Relaxed structures from a DFT study of a Ge dangling bond (backed by two Ge and one O) near the interface of HfO2 on Ge(001)

They can include metastable forms and reference structures, such as a clean host or a free molecule. Learned potentials proposed many of the starting structures, and made any amorphous part.

A reaction's end (Ge88H5Hf37O86, charge +1), relaxed in r2SCAN:
216
Lattice="11.3521 0 0 0 11.3521 0 -0.0988 -0.4446 27.7928" pbc="T T T"
Ge 11.174 8.643 0.16
Ge 0.384 2.474 0.523
Ge 5.859 7.957 0.521
Ge 8.139 5.536 0.563
Ge 2.575 0.016 0.651
Ge 5.097 3.219 0.692
Ge 8.803 11.255 0.712
Ge 3.311 5.003 0.765
Ge 9.864 7.073 1.675
Ge 7.085 9.781 1.751
Ge 4.168 1.35 1.94
Ge 1.19 9.798 1.934
Ge 1.468 4.085 2.032
Ge 4.214 6.917 1.994
Ge 10.094 1.396 2.075
Ge 6.924 4.092 2.057
Ge 11.266 5.617 3.183
Ge 5.657 11.226 3.215
Ge 2.759 8.444 3.272
Ge 8.494 8.4 3.264
Ge 8.501 2.753 3.367
Ge 2.797 2.657 3.499
Ge 5.657 5.608 3.493
Ge 0.029 11.252 3.505
Ge 7.079 1.264 4.705
Ge 9.918 4.229 4.736
Ge 1.362 6.982 4.674
Ge 4.233 9.843 4.7
Ge 4.223 4.145 4.827
Ge 7.1 7.061 4.802
Ge 9.872 9.814 4.766
Ge 1.41 1.303 4.933
Ge 2.782 5.601 6.147
Ge -0.022 8.398 6.135
Ge 5.692 2.716 6.156
Ge 11.316 2.797 6.209
Ge 8.518 5.635 6.191
Ge 5.649 8.464 6.177
Ge 2.875 11.232 6.235
Ge 8.478 11.25 6.168
Ge 4.296 1.335 7.623
Ge 9.887 1.345 7.586
Ge 1.409 4.213 7.611
Ge 7.093 4.172 7.567
Ge 4.204 7.025 7.562
Ge 9.941 7.032 7.624
Ge 1.399 9.803 7.576
Ge 7.082 9.869 7.609
Ge -0.015 -0.096 8.962
Ge 5.707 -0.071 9.043
Ge 2.861 2.791 8.995
Ge 8.515 2.798 9.013
Ge 0.009 5.624 9.035
Ge 5.639 5.599 8.955
Ge 2.8 8.414 9.019
Ge 8.535 8.487 9.023
Ge 1.415 1.339 10.331
Ge 7.071 7.037 10.336
Ge 7.123 1.377 10.436
Ge 9.975 4.191 10.437
Ge 4.242 9.848 10.384
Ge 4.246 4.229 10.456
Ge 1.379 7.047 10.494
Ge 9.961 9.897 10.495
Ge 2.832 -0.046 11.742
Ge 8.542 5.701 11.742
Ge 0.054 2.709 11.813
Ge 5.695 2.789 11.831
Ge 5.647 8.411 11.773
Ge 8.592 0.048 11.889
Ge 2.766 5.604 11.896
Ge 0.023 8.492 11.977
Ge 7.291 4.134 13.128
Ge 7.061 9.949 13.09
Ge 4.184 1.395 13.18
Ge 1.345 4.17 13.307
Ge 4.212 7.022 13.26
Ge 9.913 7.03 13.344
Ge 1.518 9.972 13.316
Ge 10.056 1.387 13.408
Ge 5.924 5.687 14.314
Ge 5.529 -0.131 14.47
Ge 10.825 5.119 14.524
Ge 8.225 8.409 14.546
Ge 9.121 3.329 14.586
Ge 3.217 8.811 14.635
Ge 2.649 2.583 14.688
O 6.793 7.272 14.734
Ge 0.309 0.141 14.849
O 4.399 10.066 15.296
O 1.508 1.384 15.536
H 6.324 0.545 15.604
H 11.275 5.378 15.947
O 5.894 5.239 16.039
O 3.533 2.863 16.169
O 2.588 8.507 16.225
O 8.682 3.066 16.289
O 8.048 8.866 16.274
O 10.949 10.797 16.267
O 3.065 5.68 16.36
O 8.499 5.998 16.687
Hf 6.606 7.161 16.865
O 0.005 7.976 17.063
O 4.999 8.14 17.232
O 4.361 0.587 17.442
Hf 1.897 6.948 17.412
O 8.085 0.555 17.531
O 5.78 3.083 17.541
Hf 7.508 4.228 17.462
O 2.114 10.725 17.525
Hf 4.012 4.441 17.563
Hf 4.023 9.846 17.645
Hf 2.455 1.391 17.706
O 0.31 5.692 17.841
Hf 6.237 1.187 18.05
Hf 0.32 9.794 17.95
Hf 8.159 9.888 18.142
O 2.217 3.392 18.156
Hf 9.88 6.762 18.165
O 6.164 10.336 18.317
O 5.855 5.684 18.384
O 7.66 7.774 18.533
O 0.513 1.234 18.592
Hf 9.733 1.59 18.577
O 9.928 10.893 18.731
O 2.039 8.418 18.832
O 10.483 3.525 18.915
O 2.841 5.728 18.901
O 8.036 2.761 18.969
O 8.342 5.3 18.969
O 9.958 8.607 19.048
Hf 0.9 4.384 19.281
O 4.017 9.983 19.663
O 2.872 1.185 19.788
O 4.273 3.769 19.918
Hf 6.822 6.512 19.933
O 5.822 1.019 19.964
O 0.622 10.228 20.011
O 10.365 6.066 20.078
O 7.918 10.204 20.195
Hf 9.151 4.114 20.442
O 5.976 8.214 20.534
Hf 0.975 0.924 20.635
O 10.086 1.544 20.638
Hf 2.454 9.125 20.739
Hf 9.849 9.921 20.728
Hf 5.864 10.287 20.664
O 1.189 2.933 20.815
Hf 4.424 2.094 20.943
Hf 3.43 5.439 20.864
O 1.333 5.468 21.027
O 7.939 5.569 21.336
O 3.362 7.382 21.314
O 5.408 5.801 21.467
O 9.43 8.299 21.866
O 8.115 3.13 21.98
O 10.512 4.333 21.964
Hf 10.929 6.593 21.963
O 0.792 8.311 22.028
O 1.935 10.87 22.009
O 4.142 9.575 22.086
O 10.715 -0.341 22.272
O 5.346 0.358 22.312
Hf 5.133 7.804 22.408
O 8.109 0.378 22.515
O 3.152 1.792 22.485
O 5.36 3.173 22.593
Hf 1.023 3.883 22.606
O 3.063 4.419 22.592
Hf 9.502 1.729 22.722
Hf 6.804 4.56 22.679
O 6.707 9.285 22.727
Hf 3.558 -0.102 23.289
O 0.274 2.027 23.338
O 6.706 6.766 23.399
Hf 0.567 9.814 23.404
O 9.557 6.377 23.511
O 0.781 5.79 23.555
Hf 8.346 8.15 23.677
Hf 6.749 -0.18 23.829
Hf 3.858 3.206 24.019
O 4.482 7.486 24.334
O 2.417 9.772 24.264
O 9.34 3.338 24.423
O 10.313 8.974 24.403
O 9.401 0.907 24.708
O 1.831 3.641 24.675
O 7.19 4.644 24.663
O 4.918 10.458 24.704
O 3.018 1.356 24.905
O 6.729 1.567 24.944
O 7.963 9.848 24.899
O 4.625 4.771 25.009
O 0.309 -0.234 25.111
Hf 9.127 5.28 25.099
Hf 1.044 1.646 25.21
Hf 5.951 6.309 25.314
Hf 1.572 5.576 25.395
O 8.047 6.988 25.508
Hf 3.776 9.017 25.566
Hf 9.733 10.506 25.618
Hf 8.325 2.236 25.796
O 2.12 7.542 25.798
O 11.045 5.202 26.12
H 1.429 7.924 26.386
H 11.057 4.291 26.529
O 11.175 2.558 26.669
O 5.204 7.85 26.669
O 8.552 4.098 26.942
O 8.543 0.501 27.047
O 2.465 4.962 27.035
H 5.458 2.421 27.059
O 3.249 9.958 27.221
O 1.465 0.847 27.571
O 6.638 6.038 27.612
O 9.864 9.689 27.575

A reaction's end (Ge88H5Hf37O86, charge +1), relaxed in HSE06:
216
Lattice="11.3521 0 0 0 11.3521 0 -0.0988 -0.4446 27.7928" pbc="T T T"
Ge 3.021 0.381 0.359
Ge 11.06 8.798 0.365
Ge 0.408 2.504 0.476
Ge 8.205 5.554 0.508
Ge 5.89 7.974 0.48
Ge 8.773 -0.003 0.642
Ge 5.199 3.35 0.665
Ge 3.332 5.059 0.667
H 2.04 10.878 1.494
Ge 9.853 7.044 1.667
Ge 7.113 9.804 1.698
Ge 10.132 1.394 2.041
Ge 4.358 1.505 2.009
Ge 1.502 4.122 1.955
Ge 4.259 6.917 1.962
Ge 7.018 4.155 2.067
Ge 1.147 9.711 2.144
Ge 11.311 5.62 3.163
Ge 8.497 8.423 3.24
Ge 5.716 11.205 3.214
Ge 2.821 8.368 3.331
Ge 8.545 2.746 3.353
Ge 2.783 2.695 3.464
Ge 5.672 5.611 3.485
Ge 11.313 11.267 3.576
Ge 7.108 1.267 4.703
Ge 9.938 4.234 4.721
Ge 1.368 6.95 4.707
Ge 4.251 9.858 4.703
Ge 4.238 4.138 4.816
Ge 7.113 7.064 4.785
Ge 9.839 9.787 4.807
Ge 1.433 1.308 4.92
Ge 5.694 2.698 6.146
Ge 11.326 8.376 6.149
Ge 11.327 2.795 6.197
Ge 2.792 5.566 6.163
Ge 8.523 5.627 6.178
Ge 5.66 8.458 6.17
Ge 2.878 11.227 6.237
Ge 8.461 11.241 6.195
Ge 4.301 1.318 7.625
Ge 9.894 1.333 7.58
Ge 1.413 4.184 7.624
Ge 7.093 4.156 7.551
Ge 4.209 7.009 7.555
Ge 9.936 7.005 7.633
Ge 1.397 9.788 7.572
Ge 7.068 9.851 7.627
Ge 5.635 5.57 8.945
Ge -0.025 -0.12 8.96
Ge 2.853 2.753 9.004
Ge 8.506 2.774 9.004
Ge 0 5.589 9.039
Ge 2.79 8.385 9.012
Ge 8.523 8.458 9.027
Ge 5.684 -0.101 9.057
Ge 1.402 1.3 10.341
Ge 7.061 6.998 10.333
Ge 7.114 1.347 10.429
Ge 4.236 4.198 10.449
Ge 9.963 4.152 10.438
Ge 4.216 9.812 10.393
Ge 1.364 7.016 10.491
Ge 9.948 9.868 10.492
Ge 8.531 5.66 11.739
Ge 2.792 -0.102 11.76
Ge 0.028 2.663 11.818
Ge 5.676 2.747 11.82
Ge 5.622 8.362 11.763
Ge 8.578 0.015 11.886
Ge 2.741 5.557 11.887
Ge -0.004 8.451 11.976
Ge 7.28 4.082 13.108
Ge 7.046 9.894 13.062
Ge 4.154 1.355 13.164
Ge 4.192 6.962 13.245
Ge 1.318 4.123 13.306
Ge 9.887 6.989 13.348
Ge 1.472 9.909 13.342
Ge 10.043 1.331 13.421
Ge 5.909 5.629 14.291
Ge 5.497 -0.195 14.425
Ge 10.8 5.077 14.533
Ge 8.185 8.351 14.537
Ge 9.099 3.28 14.584
Ge 3.174 8.718 14.634
Ge 2.61 2.527 14.679
O 6.768 7.209 14.681
Ge 0.262 0.067 14.903
O 4.356 10 15.209
O 1.472 1.325 15.508
H 6.317 0.455 15.552
O 5.861 5.183 15.996
H 11.248 5.326 15.961
O 3.506 2.841 16.119
O 2.572 8.446 16.23
O 7.985 8.803 16.238
O 8.655 3.011 16.273
O 10.882 10.767 16.323
O 2.987 5.627 16.365
O 8.45 5.93 16.662
Hf 6.562 7.104 16.838
O -0.009 7.891 17.011
O 4.958 8.086 17.146
O 4.303 0.535 17.328
Hf 7.458 4.173 17.449
Hf 1.801 6.89 17.426
O 8.055 0.487 17.492
O 5.748 3.022 17.502
Hf 4 9.809 17.543
O 2.059 10.64 17.532
Hf 3.946 4.386 17.551
Hf 2.396 1.298 17.713
O 0.228 5.626 17.909
Hf 6.183 1.101 17.962
Hf 0.224 9.692 18.035
O 2.174 3.318 18.108
Hf 9.803 6.704 18.17
Hf 8.145 9.809 18.15
O 6.078 10.282 18.211
O 5.803 5.623 18.34
Hf 9.702 1.538 18.514
O 7.567 7.704 18.511
O 0.469 1.203 18.571
O 9.826 8.608 18.804
O 9.831 10.884 18.845
O 2.763 5.661 18.896
O 1.823 8.313 18.894
O 8.007 2.705 18.958
O 10.426 3.462 18.963
O 8.284 5.247 18.951
Hf 0.872 4.26 19.284
O 3.924 9.863 19.557
O 2.857 1.118 19.75
O 5.718 0.974 19.857
O 4.219 3.761 19.87
Hf 6.748 6.432 19.911
O 0.57 10.214 20.053
O 7.726 10.181 20.127
O 10.204 6.124 20.165
Hf 9.033 4.027 20.448
O 5.949 8.161 20.511
Hf 5.715 10.24 20.545
Hf 0.972 0.853 20.646
O 10.044 1.36 20.599
Hf 2.394 9.095 20.736
O 1.234 2.874 20.822
Hf 3.374 5.432 20.848
Hf 4.399 2.087 20.892
O 1.216 5.44 21.011
Hf 9.552 10.408 20.957
O 7.812 5.431 21.315
O 3.328 7.357 21.328
O 5.342 5.783 21.46
O 10.427 3.911 21.899
Hf 10.954 6.755 21.916
O 9.533 8.587 21.901
O 8.041 3.02 22.041
O 4.166 9.551 22.02
O 2.003 10.838 21.981
O 0.883 8.321 22.121
O 5.418 0.317 22.215
O 10.894 -0.128 22.352
O 8.357 0.15 22.365
Hf 5.152 7.761 22.381
O 3.207 1.746 22.485
O 5.32 3.148 22.499
O 3.017 4.398 22.539
Hf 0.987 3.904 22.61
Hf 9.653 1.848 22.72
O 6.741 9.212 22.736
Hf 6.756 4.496 22.751
Hf 3.639 -0.132 23.275
O 9.515 6.449 23.338
O 0.339 2.061 23.367
O 6.748 6.694 23.367
Hf 0.593 9.879 23.429
O 0.609 5.732 23.522
Hf 8.376 8.213 23.635
Hf 6.795 -0.193 23.721
Hf 3.837 3.212 23.967
O 4.586 7.48 24.318
O 2.432 9.856 24.287
O 9.547 3.419 24.419
O 10.329 9.065 24.429
O 9.316 0.995 24.614
O 4.983 10.426 24.616
O 1.843 3.704 24.664
O 7.38 4.553 24.715
O 6.743 1.608 24.758
O 4.877 4.719 24.791
O 3.083 1.407 24.927
O 7.977 9.9 24.881
Hf 9.364 5.395 25.04
O 0.302 -0.143 25.123
Hf 1.105 1.739 25.205
Hf 6.079 6.297 25.272
Hf 1.428 5.738 25.432
O 8.114 7.005 25.454
Hf 3.68 8.853 25.513
Hf 8.276 2.442 25.625
Hf 9.721 10.639 25.567
O 2.169 7.532 25.7
O 10.984 5.764 26.159
O 5.224 7.805 26.649
O 11.145 2.439 26.656
O 8.627 4.127 26.949
O 2.568 4.963 26.924
H 0.436 8.072 26.909
O 8.522 0.565 26.991
H 5.538 2.421 27.062
O 3.402 9.964 27.226
O 1.624 0.966 27.525
O 6.715 6.074 27.629
O 9.879 9.748 27.573

A reaction's end (Ge88H5Hf37O86, charge +1), relaxed in HSE06:
216
Lattice="11.3521 0 0 0 11.3521 0 -0.0988 -0.4446 27.7928" pbc="T T T"
H 1.651 7.229 0.237
Ge 0.418 2.423 0.5
Ge 5.833 7.956 0.542
Ge 8.675 0.061 0.642
Ge 3.323 4.975 0.613
Ge 8.158 5.555 0.59
Ge 5.114 3.198 0.694
Ge 2.609 11.298 0.694
H 1.286 6.972 0.846
Ge 9.891 7.101 1.611
Ge 7.067 9.815 1.715
Ge 4.171 1.336 1.944
Ge 1.149 9.741 1.881
Ge 10.072 1.416 2.041
Ge 1.481 4.09 1.95
Ge 4.181 6.87 1.964
Ge 6.928 4.093 2.06
Ge 11.249 5.6 3.125
Ge 2.732 8.418 3.239
Ge 8.494 8.411 3.203
Ge 5.65 11.211 3.214
Ge 8.496 2.748 3.364
Ge 0.002 11.233 3.439
Ge 2.79 2.678 3.455
Ge 5.629 5.592 3.477
Ge 1.345 6.948 4.629
Ge 7.075 1.246 4.681
Ge 9.921 4.221 4.705
Ge 7.095 7.062 4.739
Ge 4.215 9.812 4.661
Ge 9.861 9.802 4.718
Ge 4.211 4.126 4.808
Ge 1.393 1.291 4.86
Ge 5.68 2.691 6.137
Ge 2.753 5.577 6.127
Ge 11.311 8.371 6.097
Ge 8.467 11.226 6.149
Ge 11.305 2.776 6.179
Ge 8.505 5.627 6.157
Ge 5.638 8.445 6.15
Ge 2.858 11.216 6.191
Ge 9.879 1.318 7.54
Ge 7.083 4.153 7.519
Ge 4.196 6.991 7.511
Ge 1.385 9.778 7.517
Ge 4.282 1.306 7.586
Ge 1.389 4.183 7.586
Ge 9.928 7.011 7.588
Ge 7.074 9.836 7.576
Ge 11.317 -0.132 8.936
Ge 5.627 5.57 8.937
Ge 5.697 -0.094 9.031
Ge 2.842 2.758 8.983
Ge 8.503 2.773 8.986
Ge -0.018 5.597 9.036
Ge 2.781 8.38 8.983
Ge 8.522 8.458 9.02
Ge 1.384 1.302 10.29
Ge 7.069 6.99 10.307
Ge 4.236 9.793 10.323
Ge 7.135 1.345 10.407
Ge 9.944 4.15 10.413
Ge 4.236 4.194 10.42
Ge 1.37 7.022 10.465
Ge 9.96 9.861 10.471
Ge 2.793 -0.116 11.708
Ge 0.029 2.669 11.817
Ge 5.679 2.745 11.814
Ge 8.509 5.652 11.775
Ge 5.637 8.375 11.762
Ge 8.607 0.016 11.899
Ge 2.753 5.566 11.886
Ge 0.012 8.459 11.988
Ge 7.051 9.915 13.048
Ge 4.155 1.322 13.081
Ge 7.241 4.082 13.134
Ge 4.198 6.991 13.222
Ge 1.325 4.13 13.273
Ge 9.903 6.991 13.339
Ge 1.487 9.953 13.316
Ge 10.063 1.354 13.432
Ge 5.523 -0.145 14.424
Ge 5.879 5.656 14.36
Ge 10.827 5.088 14.547
Ge 8.188 8.364 14.533
Ge 2.693 2.562 14.616
Ge 9.091 3.313 14.607
Ge 3.213 8.771 14.63
O 6.808 7.195 14.714
Ge 0.379 0.156 14.962
O 4.428 10.016 15.216
H 6.318 0.587 15.507
O 1.604 1.395 15.533
O 3.914 3.107 15.669
H 11.284 5.318 15.979
O 5.872 5.263 16.068
O 3.078 5.615 16.175
O 2.664 8.419 16.207
O 8.028 8.817 16.222
O 8.661 3.058 16.274
O 11.053 10.759 16.355
O 8.519 5.948 16.714
Hf 6.686 7.142 16.909
O 0.195 7.767 16.925
Hf 4.123 4.358 17.326
O 5.011 8.018 17.26
O 4.359 0.692 17.448
Hf 1.985 6.779 17.369
O 2.237 10.617 17.404
O 5.879 3.044 17.463
O 8.243 0.55 17.566
Hf 7.581 4.221 17.567
Hf 4.203 9.815 17.554
O 2.364 3.215 17.832
O 6.196 10.388 17.752
Hf 2.453 1.181 17.949
O 0.37 5.573 17.931
Hf 0.533 9.545 17.92
Hf 6.283 1.145 18.04
Hf 9.969 6.799 18.132
Hf 8.243 9.904 18.131
O 6.041 5.619 18.412
O 9.959 8.851 18.366
O 7.709 7.763 18.568
O 0.456 1.251 18.651
Hf 9.723 1.557 18.7
O 3.021 5.563 18.719
O 2.023 8.244 18.826
O 10.458 3.52 18.936
O 7.989 2.721 19.024
Hf 1.016 4.063 19.122
O 8.515 5.28 19.062
O 9.729 -0.309 19.434
O 4.074 9.852 19.589
O 0.908 10.236 19.847
O 5.756 0.856 19.924
O 2.838 1.033 19.905
O 4.278 3.62 19.86
Hf 6.925 6.49 19.991
O 7.533 10.07 20.035
O 10.377 6.742 20.064
Hf 9.118 3.967 20.541
O 5.957 8.121 20.623
Hf 0.824 0.775 20.745
O 1.405 5.288 20.745
Hf 3.481 5.358 20.716
Hf 2.422 9.066 20.725
O 9.971 1.863 20.8
O 1.179 2.793 20.785
Hf 5.676 10.206 20.821
Hf 4.434 2.016 20.961
Hf 9.138 10.301 21.225
O 3.336 7.283 21.294
O 7.915 5.446 21.404
O 5.414 5.74 21.468
O 10.531 4.564 21.82
Hf 10.843 6.749 21.966
O 9.324 8.466 22.002
O 0.811 8.372 22.085
O 4.053 9.497 22.115
O 1.899 10.855 22.085
O 10.756 -0.175 22.205
O 8.101 3.097 22.185
O 8.125 0.201 22.375
O 5.324 0.295 22.358
O 3.09 4.354 22.446
Hf 5.063 7.679 22.43
O 3.188 1.739 22.527
O 5.365 3.106 22.513
Hf 1.052 3.988 22.471
Hf 6.721 4.539 22.788
O 6.666 9.268 22.773
Hf 9.521 1.81 22.85
O 0.204 2.167 23.26
Hf 3.522 -0.125 23.395
O 0.832 5.853 23.417
O 6.701 6.69 23.445
Hf 0.528 9.875 23.426
O 9.528 6.452 23.54
Hf 8.273 8.137 23.796
Hf 6.669 -0.183 23.942
Hf 3.835 3.185 23.955
O 4.543 7.493 24.382
O 10.224 9.119 24.433
O 2.303 9.847 24.395
O 9.464 3.302 24.524
O 1.826 3.704 24.535
O 8.876 0.9 24.607
O 4.833 4.747 24.723
O 4.892 10.427 24.714
O 7.305 4.49 24.772
O 2.973 1.388 24.931
O 6.415 1.665 24.86
O 0.089 0.001 24.983
O 7.842 9.824 25.004
Hf 1.018 1.822 25.129
Hf 9.296 5.311 25.169
Hf 1.464 5.717 25.372
Hf 5.988 6.28 25.362
O 8.037 6.938 25.564
Hf 3.598 8.852 25.64
Hf 9.601 10.656 25.602
Hf 8.008 2.466 25.684
O 2.149 7.491 25.824
O 11.018 5.654 26.088
O -0.093 2.485 26.675
O 5.171 7.782 26.701
O 2.652 4.83 26.81
O 8.353 0.692 27.026
O 8.546 4.118 26.994
H 5.51 2.362 27.078
O 3.365 9.9 27.325
O 9.748 9.869 27.533
O 1.474 0.74 27.67
O 6.633 6.038 27.684
Ge 10.998 8.286 27.733
